Relaxed point defects in NdScCs2Te4 (Pmma)

Each is one defect in a periodic cell, named by the atoms that it adds and removes. Nearby atoms may have rearranged, and its site needn't be the most stable one. Unless it was free, the lattice is the bulk crystal's, which may come from another functional.

Cs in place of one Te atom (Cs17Nd8Sc8Te31, charge +2, atomic moments summing to 0.7 μB), relaxed in r2SCAN:
64
Lattice="0 9.0151 -7.8248 0 -9.0151 -7.8248 -17.7861 0 0" pbc="T T T"
Nd -17.767 0 -15.629
Nd -8.875 0 -15.644
Cs -13.137 0.001 -13.205
Te -7.272 0 -12.904
Te -1.468 0.001 -12.815
Sc -0.318 -2.735 -11.999
Sc -0.317 2.734 -11.999
Sc -8.879 -2.27 -11.752
Sc -8.879 2.27 -11.752
Te -10.487 -4.529 -10.552
Te -16.132 -4.447 -10.613
Cs -16.103 -0.002 -10.588
Te -16.132 4.449 -10.615
Te -10.487 4.529 -10.552
Te -10.581 0 -10.549
Cs -4.46 0.001 -10.486
Cs -4.442 -4.487 -10.406
Cs -4.442 4.486 -10.406
Te -1.531 -2.144 -9.354
Te -1.531 2.144 -9.354
Te -7.185 -2.233 -9.289
Te -7.185 2.233 -9.288
Cs -13.29 -6.748 -9.155
Te -7.166 -6.745 -9.229
Te -1.673 -6.741 -9.209
Cs -13.29 6.748 -9.155
Te -7.166 6.746 -9.229
Te -1.673 6.741 -9.21
Cs -13.048 -2.418 -9.021
Cs -13.049 2.418 -9.022
Nd -17.728 -4.454 -7.896
Nd -17.728 4.455 -7.896
Nd -8.843 -4.489 -7.809
Nd -8.879 0 -7.815
Nd -8.843 4.49 -7.809
Nd -0.299 0 -7.346
Cs -4.611 -2.175 -6.56
Cs -4.611 2.175 -6.561
Cs -4.477 -6.773 -6.482
Te -16.06 -2.162 -6.46
Te -16.06 2.162 -6.46
Cs -4.478 6.774 -6.482
Te -10.576 -6.725 -6.404
Te -10.576 6.726 -6.404
Te -16.098 -6.733 -6.278
Te -10.547 -2.246 -6.345
Te -10.547 2.247 -6.345
Te -16.098 6.733 -6.279
Te -1.789 -4.215 -5.264
Te -1.789 4.215 -5.265
Cs -13.273 -4.451 -5.199
Cs -13.27 0 -5.154
Cs -13.273 4.452 -5.199
Te -7.224 -4.51 -5.069
Te -7.224 4.51 -5.069
Te -7.259 0 -5.05
Te -1.782 0 -4.822
Sc -8.859 -2.247 -3.874
Sc -8.859 2.248 -3.874
Sc -17.754 -2.211 -3.816
Sc -17.754 2.212 -3.816
Te -16.087 0 -2.66
Te -10.508 0 -2.706
Cs -4.521 0 -2.477

Cs in place of one Nd atom (Cs17Nd7Sc8Te32, charge -2), relaxed in r2SCAN:
64
Lattice="0 9.0151 -7.8248 0 -9.0151 -7.8248 -17.7861 0 0" pbc="T T T"
Cs -13.4 -0.001 -13.01
Te -7.246 0 -12.913
Te -1.699 -0.001 -12.606
Sc -17.767 -2.249 -11.708
Sc -8.908 -2.246 -11.741
Sc -17.772 2.242 -11.711
Sc -8.908 2.247 -11.741
Te -10.549 0 -10.551
Te -16.153 -4.578 -10.524
Te -10.519 -4.528 -10.545
Cs -4.464 -4.347 -10.531
Te -16.108 -0.002 -10.506
Cs -4.467 4.346 -10.53
Te -10.519 4.529 -10.545
Te -16.153 4.582 -10.523
Cs -4.458 -0.001 -10.299
Te -1.843 -6.544 -9.483
Te -1.841 6.543 -9.484
Te -7.162 -6.767 -9.267
Te -7.215 -2.261 -9.251
Te -7.215 2.26 -9.251
Te -7.162 6.767 -9.266
Cs -13.401 -2.304 -9.171
Te -1.699 -2.269 -9.182
Cs -13.403 2.302 -9.175
Te -1.696 2.269 -9.184
Cs -13.48 -6.83 -9.076
Cs -13.478 6.832 -9.077
Nd 0.001 -4.57 -7.824
Nd -8.892 -4.533 -7.826
Nd -8.891 -0.001 -7.826
Nd 0.001 -0.001 -7.824
Nd -8.892 4.534 -7.827
Nd -17.784 4.569 -7.825
Cs -4.305 -6.831 -6.574
Cs -4.303 6.83 -6.574
Te -16.084 -2.27 -6.466
Cs -4.38 -2.303 -6.476
Te -16.085 2.269 -6.467
Cs -4.381 2.303 -6.479
Te -10.621 -6.767 -6.386
Te -10.569 -2.26 -6.401
Te -10.568 2.26 -6.402
Te -10.621 6.767 -6.386
Te -15.942 -6.544 -6.165
Te -15.941 6.543 -6.166
Cs -13.323 -0.001 -5.352
Te -1.629 -4.582 -5.127
Te -7.265 -4.528 -5.108
Cs -13.314 -4.347 -5.121
Te -7.233 0.001 -5.101
Te -1.677 0.002 -5.144
Cs -13.315 4.346 -5.117
Te -7.267 4.528 -5.109
Te -1.629 4.576 -5.124
Sc -8.874 -2.247 -3.912
Sc -0.011 -2.247 -3.939
Sc -8.875 2.247 -3.912
Sc -0.015 2.246 -3.94
Te -16.084 -0.001 -3.044
Te -10.534 0 -2.739
Cs -4.379 0 -2.638
Nd -8.891 0 -0.001
Cs 0.001 0 -0.001

Cs in place of one Nd atom (Cs17Nd7Sc8Te32, charge -1, atomic moments summing to 0.6 μB), relaxed in r2SCAN:
64
Lattice="0 9.0151 -7.8248 0 -9.0151 -7.8248 -17.7861 0 0" pbc="T T T"
Cs -13.384 -0.001 -13.018
Te -7.25 0 -12.911
Te -1.692 -0.001 -12.612
Sc -17.775 -2.243 -11.69
Sc -8.909 -2.247 -11.742
Sc -17.777 2.241 -11.691
Sc -8.91 2.247 -11.742
Te -16.151 -4.549 -10.542
Te -10.516 -4.529 -10.544
Cs -4.503 -4.356 -10.522
Te -16.111 0 -10.509
Te -10.546 0 -10.549
Cs -4.503 4.355 -10.522
Te -16.15 4.55 -10.543
Te -10.517 4.53 -10.545
Cs -4.499 0 -10.3
Te -1.827 -6.524 -9.484
Te -1.828 6.523 -9.484
Te -7.161 -6.768 -9.266
Te -7.219 -2.26 -9.252
Te -7.219 2.26 -9.252
Te -7.161 6.768 -9.265
Cs -13.355 -2.292 -9.166
Te -1.703 -2.261 -9.199
Cs -13.355 2.292 -9.167
Te -1.703 2.26 -9.2
Cs -13.419 -6.812 -9.092
Cs -13.419 6.812 -9.093
Nd -17.784 -4.565 -7.824
Nd -8.891 -4.534 -7.826
Nd -8.89 0 -7.825
Nd 0.001 0 -7.825
Nd -8.891 4.533 -7.826
Nd -17.784 4.564 -7.825
Cs -4.364 -6.812 -6.558
Cs -4.363 6.811 -6.558
Te -16.08 -2.259 -6.451
Cs -4.427 -2.292 -6.484
Te -16.08 2.258 -6.451
Cs -4.428 2.292 -6.485
Te -10.621 -6.767 -6.387
Te -10.563 -2.26 -6.4
Te -10.564 2.26 -6.4
Te -10.621 6.767 -6.387
Te -15.955 -6.525 -6.166
Te -15.955 6.524 -6.166
Cs -13.284 0 -5.351
Te -1.633 -4.55 -5.108
Te -7.266 -4.529 -5.107
Cs -13.28 -4.356 -5.129
Te -7.235 0 -5.1
Te -1.672 0 -5.141
Cs -13.28 4.355 -5.129
Te -7.265 4.529 -5.107
Te -1.632 4.548 -5.108
Sc -0.007 -2.243 -3.959
Sc -0.007 2.242 -3.959
Sc -8.873 -2.247 -3.91
Sc -8.873 2.247 -3.911
Te -16.09 -0.001 -3.039
Te -10.532 0 -2.739
Cs -4.398 -0.001 -2.632
Nd -8.891 0 0
Cs 0.001 -0.001 -0.001

Nd in place of one Te atom (Cs16Nd9Sc8Te31, charge +1, atomic moments summing to 0.9 μB), relaxed in r2SCAN:
64
Lattice="0 9.0151 -7.8248 0 -9.0151 -7.8248 -17.7861 0 0" pbc="T T T"
Nd -8.794 0 -15.619
Te -2.142 -0.018 -13.269
Cs -13.175 0.003 -12.927
Te -7.209 -0.003 -12.874
Sc -17.781 -3.229 -11.768
Sc -17.774 3.241 -11.764
Sc -8.853 -2.256 -11.698
Sc -8.851 2.254 -11.7
Nd -17.464 0.005 -11.581
Te -10.529 -4.503 -10.509
Cs -4.41 -4.404 -10.453
Te -10.494 0 -10.514
Cs -4.413 4.405 -10.454
Te -10.529 4.502 -10.512
Te -15.911 -4.836 -10.407
Cs -4.432 0.001 -10.419
Te -15.905 4.843 -10.402
Te -1.336 -2.119 -9.472
Te -1.333 2.124 -9.476
Te -7.165 -6.726 -9.264
Te -1.69 -6.693 -9.279
Te -7.169 6.725 -9.266
Te -1.688 6.692 -9.281
Te -7.185 -2.235 -9.224
Te -7.185 2.236 -9.224
Cs -13.278 -2.252 -9.12
Cs -13.277 2.252 -9.12
Cs -13.194 -6.849 -8.997
Cs -13.194 6.854 -8.996
Nd -17.7 -4.495 -7.814
Nd -8.883 -4.502 -7.796
Nd -8.908 0 -7.771
Nd -17.697 4.498 -7.812
Nd -8.885 4.501 -7.797
Nd -17.634 0.002 -7.591
Cs -4.545 -6.582 -6.596
Cs -4.565 -2.134 -6.564
Cs -4.565 2.133 -6.563
Cs -4.552 6.569 -6.605
Te -15.945 -2.28 -6.353
Te -10.602 -2.263 -6.365
Te -15.945 2.281 -6.352
Te -10.601 2.263 -6.364
Te -10.532 -6.793 -6.339
Te -10.531 6.793 -6.338
Te -16.21 -6.87 -6.109
Te -16.205 6.873 -6.111
Te -1.78 -4.11 -5.279
Te -1.779 4.109 -5.279
Cs -13.253 -4.542 -5.18
Cs -13.254 4.542 -5.178
Te -7.256 -4.476 -5.057
Cs -13.289 -0.001 -5.095
Te -1.665 0.002 -5.113
Te -7.256 4.474 -5.057
Te -7.273 -0.001 -5.049
Sc -8.899 -2.262 -3.876
Sc -17.73 -2.074 -3.876
Sc -17.731 2.077 -3.874
Sc -8.898 2.262 -3.875
Te -10.478 0.001 -2.671
Te -16.063 0.001 -2.597
Cs -4.422 0 -2.573
Nd -0.141 -0.001 -0.023

Nd in place of one Te atom (Cs16Nd9Sc8Te31, charge +3), relaxed in r2SCAN:
64
Lattice="0 9.0151 -7.8248 0 -9.0151 -7.8248 -17.7861 0 0" pbc="T T T"
Nd -8.786 -0.001 -15.619
Te -2.232 0.109 -13.378
Cs -13.111 -0.009 -13.002
Te -7.203 0.01 -12.872
Sc -17.754 -3.283 -11.774
Sc -0.034 3.216 -11.806
Sc -8.852 -2.247 -11.711
Nd -17.64 -0.023 -11.706
Sc -8.852 2.254 -11.703
Te -10.522 -4.5 -10.519
Cs -4.444 -4.393 -10.454
Te -10.507 0 -10.51
Cs -4.448 4.393 -10.456
Te -10.517 4.504 -10.51
Te -15.934 4.811 -10.456
Te -15.883 -4.871 -10.425
Cs -4.476 -0.007 -10.415
Te -1.209 -2.091 -9.503
Te -1.234 2.063 -9.488
Te -7.185 -6.712 -9.276
Te -1.656 -6.662 -9.288
Te -7.16 6.721 -9.263
Te -1.669 6.668 -9.277
Te -7.188 -2.235 -9.232
Te -7.185 2.235 -9.229
Cs -13.11 -2.313 -9.08
Cs -13.112 2.307 -9.087
Cs -13.099 -6.862 -9.017
Cs -13.11 6.828 -9.036
Nd -17.661 -4.505 -7.815
Nd -8.883 -4.492 -7.797
Nd -8.896 0.002 -7.769
Nd -17.687 4.49 -7.824
Nd -8.866 4.503 -7.797
Nd -0.009 -0.01 -7.412
Cs -4.663 -6.494 -6.631
Cs -4.617 6.583 -6.581
Cs -4.684 -2.142 -6.499
Cs -4.677 2.162 -6.508
Te -10.59 -2.256 -6.355
Te -15.961 -2.237 -6.372
Te -15.971 2.231 -6.381
Te -10.585 2.266 -6.363
Te -10.519 6.784 -6.359
Te -10.517 -6.786 -6.347
Te -16.216 -6.895 -6.089
Te -16.244 6.879 -6.089
Te -1.755 -4.064 -5.298
Te -1.749 4.074 -5.28
Cs -13.222 -4.541 -5.196
Cs -13.217 4.54 -5.211
Cs -13.231 0.01 -5.095
Te -7.274 -4.469 -5.041
Te -7.279 0.007 -5.03
Te -1.706 -0.004 -4.954
Te -7.261 4.487 -5.043
Sc -8.896 -2.254 -3.866
Sc -8.9 2.264 -3.874
Sc -17.717 -2.107 -3.833
Sc -17.708 2.078 -3.831
Te -10.471 -0.002 -2.665
Te -16.082 -0.015 -2.633
Cs -4.498 0.01 -2.489
Nd -0.141 0.004 -0.059

Nd in place of one Te atom (Cs16Nd9Sc8Te31, charge +5), relaxed in r2SCAN:
64
Lattice="0 9.0151 -7.8248 0 -9.0151 -7.8248 -17.7861 0 0" pbc="T T T"
Nd -8.782 0.001 -15.619
Te -16.302 -2.125 -13.8
Te -16.27 2.114 -13.804
Te -2.273 0.111 -13.408
Cs -13.103 -0.009 -13.009
Te -7.199 0.01 -12.86
Sc -17.728 -3.504 -11.767
Nd -17.711 -0.014 -11.788
Sc -0.004 3.441 -11.797
Sc -8.853 -2.24 -11.704
Sc -8.855 2.246 -11.697
Te -10.517 -4.49 -10.528
Cs -4.488 -4.385 -10.452
Te -10.512 0 -10.527
Cs -4.491 4.383 -10.453
Te -10.515 4.495 -10.52
Te -15.857 -4.963 -10.407
Cs -4.484 -0.003 -10.393
Te -15.908 4.907 -10.434
Te -1.109 -2.086 -9.619
Te -1.126 2.059 -9.598
Te -7.183 -6.713 -9.286
Te -1.651 -6.643 -9.285
Te -1.667 6.65 -9.269
Te -7.159 6.723 -9.267
Te -7.186 -2.232 -9.23
Te -7.183 2.23 -9.23
Cs -13.109 -2.302 -9.086
Cs -13.11 2.297 -9.092
Cs -13.014 -6.87 -9.018
Cs -13.032 6.837 -9.04
Nd -17.644 -4.507 -7.822
Nd -8.882 -4.492 -7.797
Nd -8.91 0.001 -7.771
Nd -17.67 4.49 -7.827
Nd -8.866 4.499 -7.797
Nd -17.731 -0.008 -7.429
Cs -4.714 -6.481 -6.628
Cs -4.661 6.57 -6.572
Cs -4.762 -2.132 -6.481
Cs -4.752 2.15 -6.486
Te -15.977 -2.247 -6.357
Te -15.981 2.242 -6.359
Te -10.595 2.269 -6.354
Te -10.512 6.784 -6.354
Te -10.511 -6.782 -6.342
Te -10.597 -2.262 -6.344
Te -1.759 -4.015 -5.321
Te -1.749 4.015 -5.3
Cs -13.184 -4.556 -5.196
Cs -13.182 4.558 -5.207
Cs -13.19 0.005 -5.094
Te -7.29 -4.474 -5.023
Te -7.307 0.006 -5.009
Te -1.696 -0.007 -5.002
Te -7.272 4.493 -5.029
Sc -8.903 -2.262 -3.862
Sc -8.908 2.273 -3.876
Sc -17.71 -2.027 -3.821
Sc -17.698 1.992 -3.824
Te -10.459 -0.001 -2.682
Te -16.049 -0.02 -2.579
Cs -4.544 0.009 -2.493
Nd -0.195 0.004 -0.104

Nd in place of one Te atom (Cs16Nd9Sc8Te31, charge -1), loosely relaxed in r2SCAN:
64
Lattice="0 9.0151 -7.8248 0 -9.0151 -7.8248 -17.7861 0 0" pbc="T T T"
Cs -13.249 -0.01 -13.104
Nd -16.911 2.258 -13.15
Te -7.215 0.001 -12.967
Te -1.504 0.124 -12.999
Sc -17.739 -2.257 -11.828
Sc -8.867 -2.229 -11.764
Sc -8.838 2.25 -11.767
Sc -0.433 2.257 -10.924
Te -16.055 -4.502 -10.687
Te -10.525 -4.495 -10.587
Te -10.503 0.014 -10.585
Te -16.134 0.097 -10.603
Te -16.137 4.414 -10.599
Te -10.505 4.485 -10.585
Cs -4.401 -4.473 -10.462
Cs -4.398 0.032 -10.536
Cs -4.399 4.474 -10.532
Te -1.695 -6.762 -9.363
Te -1.682 -2.212 -9.353
Te -1.682 6.718 -9.354
Te -7.143 -6.767 -9.315
Te -7.135 -2.24 -9.296
Te -7.138 2.248 -9.265
Te -7.133 6.741 -9.293
Cs -13.355 -2.221 -9.209
Cs -13.356 6.728 -9.21
Cs -13.391 -6.764 -9.135
Cs -13.303 2.253 -9.136
Te -2.072 2.256 -8.677
Nd -17.74 -4.472 -8.066
Nd -8.854 -4.508 -7.878
Nd -8.855 -0.01 -7.852
Nd -8.854 4.508 -7.852
Nd -17.774 -0.01 -7.829
Nd -17.772 4.519 -7.826
Cs -4.385 -6.764 -6.611
Cs -4.351 -2.246 -6.56
Cs -4.352 6.756 -6.559
Te -16.022 -2.329 -6.452
Te -10.552 -6.766 -6.433
Te -10.574 -2.271 -6.435
Te -16.033 2.253 -6.447
Te -10.566 2.25 -6.42
Te -16.021 6.841 -6.448
Te -10.573 6.77 -6.436
Cs -4.547 2.251 -6.144
Cs -13.254 -4.505 -5.281
Cs -13.309 -0.019 -5.282
Cs -13.308 4.522 -5.281
Te -1.499 -4.631 -5.176
Te -7.216 -4.513 -5.144
Te -7.269 -0.045 -5.092
Te -1.601 -0.04 -5.101
Te -7.266 4.548 -5.09
Te -1.605 4.553 -5.101
Sc -17.74 -2.247 -4.004
Sc -17.739 2.257 -3.994
Sc -8.868 -2.286 -3.937
Sc -8.894 2.25 -3.935
Te -16.058 -0.003 -2.863
Te -10.522 -0.016 -2.762
Cs -4.396 -0.04 -2.639
Nd -17.74 -0.035 -0.241
Nd -8.854 -0.008 -0.051

Nd in place of one Te atom (Cs16Nd9Sc8Te31, charge +2, atomic moments summing to 0.3 μB), relaxed in r2SCAN:
64
Lattice="0 9.0151 -7.8248 0 -9.0151 -7.8248 -17.7861 0 0" pbc="T T T"
Nd -8.799 -0.001 -15.619
Te -2.181 -0.012 -13.312
Cs -13.192 0.001 -12.945
Te -7.21 -0.002 -12.873
Sc -17.754 -3.214 -11.772
Sc -17.75 3.226 -11.768
Sc -8.854 -2.247 -11.701
Sc -8.854 2.245 -11.702
Nd -17.523 0.005 -11.624
Te -10.517 -4.5 -10.513
Te -10.498 -0.001 -10.507
Te -10.517 4.497 -10.514
Te -15.925 -4.854 -10.424
Cs -4.418 -4.394 -10.446
Cs -4.432 0 -10.417
Cs -4.418 4.394 -10.445
Te -15.92 4.863 -10.421
Te -1.304 -2.116 -9.499
Te -1.302 2.121 -9.501
Te -7.173 -6.726 -9.265
Te -1.673 -6.68 -9.279
Te -7.176 6.723 -9.267
Te -1.671 6.681 -9.281
Te -7.181 -2.235 -9.229
Te -7.182 2.234 -9.229
Cs -13.24 -2.262 -9.096
Cs -13.24 2.262 -9.096
Cs -13.139 -6.854 -9.008
Cs -13.137 6.858 -9.005
Nd -17.7 -4.492 -7.818
Nd -8.876 -4.499 -7.796
Nd -8.899 -0.001 -7.77
Nd -17.696 4.496 -7.817
Nd -8.877 4.496 -7.796
Nd -17.651 0.002 -7.604
Cs -4.589 -6.562 -6.598
Cs -4.594 6.552 -6.604
Cs -4.625 -2.147 -6.527
Cs -4.625 2.144 -6.526
Te -15.969 -2.278 -6.35
Te -10.591 -2.264 -6.357
Te -15.968 2.281 -6.35
Te -10.591 2.261 -6.356
Te -10.528 -6.784 -6.346
Te -10.527 6.782 -6.344
Te -16.208 -6.872 -6.108
Te -16.203 6.878 -6.109
Te -1.75 -4.111 -5.263
Te -1.749 4.113 -5.265
Cs -13.249 -4.554 -5.19
Cs -13.248 4.554 -5.189
Cs -13.262 -0.001 -5.113
Te -1.639 0.002 -5.08
Te -7.265 -4.485 -5.044
Te -7.282 -0.001 -5.03
Te -7.266 4.481 -5.043
Sc -8.899 -2.266 -3.872
Sc -17.725 -2.075 -3.867
Sc -17.725 2.082 -3.867
Sc -8.899 2.263 -3.871
Te -10.475 0 -2.679
Te -16.096 0.003 -2.622
Cs -4.453 -0.001 -2.528
Nd -0.151 0.001 -0.022

Nd in place of one Te atom (Cs16Nd9Sc8Te31, charge +4, atomic moments summing to 0.6 μB), relaxed in r2SCAN:
64
Lattice="0 9.0151 -7.8248 0 -9.0151 -7.8248 -17.7861 0 0" pbc="T T T"
Nd -8.788 0.002 -15.62
Te -2.255 0.094 -13.389
Cs -13.065 -0.006 -13.003
Te -7.201 0.009 -12.88
Sc -17.754 -3.375 -11.776
Sc -0.027 3.316 -11.804
Sc -8.852 -2.242 -11.713
Nd -17.679 -0.017 -11.736
Sc -8.853 2.251 -11.707
Te -10.518 -4.495 -10.52
Cs -4.492 -4.41 -10.457
Te -10.499 0.001 -10.512
Cs -4.495 4.409 -10.461
Te -10.511 4.502 -10.514
Te -15.924 4.852 -10.454
Te -15.88 -4.906 -10.427
Cs -4.518 -0.002 -10.418
Te -1.166 -2.087 -9.541
Te -1.189 2.059 -9.528
Te -7.189 -6.714 -9.275
Te -1.656 -6.654 -9.278
Te -7.171 6.724 -9.264
Te -1.668 6.659 -9.268
Te -7.198 -2.241 -9.23
Te -7.195 2.24 -9.231
Cs -13.064 -2.301 -9.082
Cs -13.065 2.299 -9.088
Cs -13.028 -6.853 -9.029
Cs -13.042 6.826 -9.048
Nd -17.649 -4.506 -7.815
Nd -8.886 -4.494 -7.799
Nd -8.9 0.002 -7.774
Nd -17.673 4.487 -7.826
Nd -8.871 4.503 -7.799
Nd -17.759 -0.007 -7.395
Cs -4.716 -6.512 -6.62
Cs -4.671 6.591 -6.577
Cs -4.746 -2.146 -6.487
Cs -4.739 2.164 -6.492
Te -10.51 -6.782 -6.352
Te -10.586 -2.257 -6.358
Te -15.963 -2.246 -6.358
Te -15.97 2.242 -6.36
Te -10.582 2.266 -6.365
Te -10.511 6.786 -6.361
Te -16.247 -6.908 -6.037
Te -16.271 6.892 -6.036
Te -1.756 -4.035 -5.302
Te -1.745 4.036 -5.281
Cs -13.184 -4.541 -5.197
Cs -13.182 4.54 -5.207
Cs -13.207 0.007 -5.1
Te -7.282 -4.47 -5.044
Te -7.292 0.007 -5.034
Te -1.706 -0.006 -4.96
Te -7.272 4.487 -5.047
Sc -8.898 -2.255 -3.869
Sc -8.902 2.266 -3.876
Sc -17.712 -2.065 -3.822
Sc -17.702 2.03 -3.816
Te -10.462 0 -2.666
Te -16.055 -0.02 -2.606
Cs -4.527 0.008 -2.498
Nd -0.168 0.002 -0.091

Nd in place of one Cs atom (Cs15Nd9Sc8Te32, charge +2), relaxed in r2SCAN:
64
Lattice="0 9.0151 -7.8248 0 -9.0151 -7.8248 -17.7861 0 0" pbc="T T T"
Nd -13.312 -0.002 -13.003
Te -7.415 -0.002 -12.884
Te -1.481 0 -12.882
Sc -17.643 -2.253 -11.733
Sc -9.032 -2.257 -11.736
Sc -17.646 2.246 -11.733
Sc -9.033 2.25 -11.734
Te -15.799 -0.005 -10.667
Te -10.884 -0.002 -10.668
Te -16.117 -4.536 -10.562
Te -10.562 -4.536 -10.562
Te -16.118 4.534 -10.561
Te -10.566 4.533 -10.564
Cs -4.446 -4.5 -10.453
Cs -4.446 4.496 -10.452
Cs -4.444 -0.002 -10.445
Cs -13.343 -6.798 -9.299
Te -7.328 -2.257 -9.29
Te -1.565 -2.26 -9.285
Te -7.328 2.251 -9.289
Te -1.565 2.254 -9.287
Cs -13.343 6.795 -9.298
Te -7.256 -6.775 -9.223
Te -1.64 -6.776 -9.221
Te -7.255 6.768 -9.223
Te -1.64 6.77 -9.219
Cs -13.342 -2.399 -9.033
Cs -13.344 2.395 -9.034
Nd -17.689 -4.527 -7.824
Nd -8.988 -4.522 -7.828
Nd -17.701 -0.001 -7.815
Nd -8.976 -0.003 -7.807
Nd -17.689 4.521 -7.823
Nd -8.987 4.515 -7.829
Cs -4.446 -6.817 -6.492
Cs -4.441 -2.308 -6.541
Cs -4.442 2.305 -6.54
Cs -4.444 6.817 -6.491
Te -16.064 -2.258 -6.379
Te -10.622 -2.261 -6.381
Te -16.059 2.255 -6.378
Te -10.621 2.256 -6.382
Te -15.73 -6.909 -6.334
Te -10.949 -6.905 -6.336
Te -15.734 6.903 -6.332
Te -10.948 6.904 -6.337
Cs -13.341 -0.001 -5.214
Te -7.357 -4.584 -5.108
Te -1.536 -4.585 -5.107
Cs -13.337 -4.376 -5.133
Te -7.277 -0.002 -5.145
Te -1.614 -0.001 -5.146
Cs -13.345 4.367 -5.135
Te -7.356 4.579 -5.108
Te -1.539 4.58 -5.107
Sc -17.767 -2.256 -3.913
Sc -8.914 -2.258 -3.918
Sc -8.916 2.248 -3.917
Sc -17.769 2.253 -3.918
Te -16.154 -0.002 -2.771
Te -10.531 -0.003 -2.773
Cs -4.445 -0.002 -2.634
Nd -17.681 -0.001 -0.001
Nd -8.996 -0.002 -0.007

Nd in place of one Cs atom (Cs15Nd9Sc8Te32, charge +1, atomic moments summing to 0.5 μB), loosely relaxed in r2SCAN:
64
Lattice="0 9.0151 -7.8248 0 -9.0151 -7.8248 -17.7861 0 0" pbc="T T T"
Nd -13.322 0.126 -13.069
Te -7.373 0.006 -12.889
Te -1.522 0.007 -12.889
Sc -17.683 -2.249 -11.733
Sc -8.999 -2.25 -11.735
Sc -17.676 2.248 -11.717
Sc -9.001 2.248 -11.718
Te -16.14 -4.539 -10.566
Te -10.542 -4.539 -10.565
Te -15.907 -0.022 -10.646
Te -10.773 -0.023 -10.646
Te -16.147 4.536 -10.554
Te -10.53 4.534 -10.552
Cs -4.445 4.508 -10.46
Cs -4.444 -4.529 -10.444
Cs -4.444 0.001 -10.424
Cs -13.343 -6.804 -9.28
Te -7.262 -2.281 -9.27
Te -1.631 -2.28 -9.269
Te -7.285 2.269 -9.271
Te -1.608 2.27 -9.27
Te -7.229 -6.786 -9.222
Te -1.664 -6.786 -9.221
Cs -13.342 6.816 -9.184
Te -7.226 6.772 -9.226
Te -1.669 6.775 -9.224
Cs -13.341 2.343 -9.126
Cs -13.344 -2.391 -9.048
Nd -17.714 -0.009 -7.865
Nd -8.963 -0.009 -7.865
Nd -17.72 -4.532 -7.824
Nd -8.957 -4.53 -7.827
Nd -17.71 4.548 -7.793
Nd -8.969 4.545 -7.791
Nd -17.704 9.004 -7.819
Nd -8.973 9.004 -7.822
Cs -4.444 -6.818 -6.482
Cs -4.444 -2.315 -6.546
Cs -4.445 2.304 -6.541
Cs -4.446 6.813 -6.475
Te -15.816 -6.856 -6.351
Te -10.863 -6.856 -6.354
Te -16.075 -2.261 -6.382
Te -10.603 -2.261 -6.385
Te -16.081 2.249 -6.385
Te -10.6 2.248 -6.387
Te -15.851 6.864 -6.322
Te -10.831 6.866 -6.323
Cs -13.342 -0.003 -5.233
Te -7.26 -0.012 -5.153
Te -1.634 -0.011 -5.154
Cs -13.341 4.396 -5.169
Te -7.323 -4.575 -5.108
Te -1.571 -4.574 -5.107
Cs -13.344 -4.384 -5.11
Te -7.3 4.544 -5.094
Te -1.593 4.546 -5.095
Sc -8.89 -2.251 -3.929
Sc -0.005 -2.25 -3.927
Sc -8.886 2.24 -3.934
Sc -0.009 2.24 -3.933
Te -16.165 -0.004 -2.773
Te -10.515 -0.005 -2.773
Cs -4.446 0.002 -2.648

Sc in place of one Te atom (Cs16Nd8Sc9Te31, charge +1, atomic moments summing to 2.2 μB), loosely relaxed in r2SCAN:
64
Lattice="0 9.0151 -7.8248 0 -9.0151 -7.8248 -17.7861 0 0" pbc="T T T"
Nd -8.826 -0.005 -15.632
Te -1.825 -0.447 -13.087
Cs -13.323 -0.022 -12.903
Te -7.217 -0.022 -12.898
Sc -0.079 -2.762 -11.985
Sc -17.738 3.13 -11.779
Sc -8.866 -2.264 -11.715
Sc -8.862 2.24 -11.722
Sc -17.743 0.187 -11.05
Te -16.067 -4.631 -10.549
Te -10.505 -4.516 -10.52
Te -10.518 -0.005 -10.535
Te -10.507 4.501 -10.542
Cs -4.381 -4.427 -10.435
Cs -4.464 -0.023 -10.439
Cs -4.423 4.449 -10.448
Te -15.937 4.847 -10.45
Te -1.402 -2.085 -9.397
Te -1.462 2.158 -9.43
Te -7.181 -2.251 -9.254
Te -7.173 2.243 -9.255
Te -7.178 6.727 -9.278
Te -1.669 6.709 -9.263
Te -7.131 -6.745 -9.233
Te -1.662 -6.741 -9.211
Cs -13.273 -6.784 -9.058
Cs -13.271 -2.264 -9.126
Cs -13.279 2.297 -9.119
Cs -13.178 6.887 -9.061
Nd -17.706 -4.477 -7.86
Nd -8.861 -4.52 -7.797
Nd -8.889 -0.004 -7.799
Nd -17.682 4.485 -7.83
Nd -8.882 4.496 -7.801
Nd -0.026 8.962 -7.794
Nd -17.687 0.017 -7.518
Cs -4.554 -2.162 -6.582
Cs -4.541 2.154 -6.563
Cs -4.567 6.55 -6.617
Cs -4.417 -6.798 -6.466
Te -10.565 -6.796 -6.368
Te -15.974 -2.267 -6.366
Te -10.582 -2.266 -6.373
Te -10.584 2.25 -6.366
Te -15.956 2.272 -6.354
Te -15.997 6.731 -6.401
Te -10.56 6.773 -6.355
Te -16.178 -6.833 -6.186
Te -1.752 -4.175 -5.263
Te -1.742 4.189 -5.261
Cs -13.263 -4.553 -5.199
Cs -13.243 4.514 -5.168
Te -7.225 -4.522 -5.073
Cs -13.263 -0.016 -5.11
Te -7.258 -0.013 -5.055
Te -7.244 4.474 -5.058
Te -1.672 0.025 -5.028
Sc -8.876 -2.272 -3.893
Sc -17.745 -2.099 -3.852
Sc -17.749 2.211 -3.872
Sc -8.867 2.253 -3.872
Te -16.112 0.047 -2.656
Te -10.471 0.015 -2.698
Cs -4.447 -0.004 -2.566
